Relaxed crystal structures

HfPt7 (Fm-3m), relaxed in r2SCAN:
{"group": "Fm-3m", "cell": {"a": 7.953}, "sites": [["Pt", "4a", 0, 0, 0], ["Pt", "24d", 0, 0.25, 0.25], ["Hf", "4b", 0.5, 0.5, 0.5]]}

WPt7 (Fm-3m), relaxed in r2SCAN:
{"group": "Fm-3m", "cell": {"a": 7.881}, "sites": [["Pt", "4a", 0, 0, 0], ["Pt", "24d", 0, 0.25, 0.25], ["W", "4b", 0.5, 0.5, 0.5]]}

ScPt7 (Fm-3m), relaxed in PBEsol:
{"group": "Fm-3m", "cell": {"a": 7.876}, "sites": [["Pt", "4a", 0, 0, 0], ["Pt", "24d", 0, 0.25, 0.25], ["Sc", "4b", 0.5, 0.5, 0.5]]}

LuPt7 (Fm-3m), relaxed in r2SCAN:
{"group": "Fm-3m", "cell": {"a": 7.995}, "sites": [["Pt", "4a", 0, 0, 0], ["Pt", "24d", 0, 0.25, 0.25], ["Lu", "4b", 0.5, 0.5, 0.5]]}

ZrPt7 (Fm-3m), relaxed in r2SCAN:
{"group": "Fm-3m", "cell": {"a": 7.969}, "sites": [["Pt", "4a", 0, 0, 0], ["Pt", "24d", 0, 0.25, 0.25], ["Zr", "4b", 0.5, 0.5, 0.5]]}

ScPt7 (I4/mmm), relaxed in r2SCAN:
{"group": "I4/mmm", "cell": {"a": 3.939, "c": 16.03}, "sites": [["Sc", "2a", 0, 0, 0], ["Pt", "2b", 0, 0, 0.5], ["Pt", "4e", 0, 0, 0.2552], ["Pt", "8g", 0, 0.5, 0.1233]]}

ScPt7 (Cmmm), relaxed in r2SCAN:
{"group": "Cmmm", "cell": {"a": 11.928, "b": 3.945, "c": 15.827}, "sites": [["Sc", "2a", 0, 0, 0], ["Sc", "4l", 0, 0.5, 0.3739], ["Pt", "4g", 0.3352, 0, 0], ["Pt", "4l", 0, 0.5, 0.123], ["Pt", "8o", 0.1657, 0, 0.124], ["Pt", "4k", 0, 0, 0.2506], ["Pt", "8o", 0.334, 0, 0.2509], ["Pt", "8o", 0.1629, 0, 0.3749], ["Pt", "2d", 0, 0, 0.5], ["Pt", "4h", 0.3316, 0, 0.5]]}
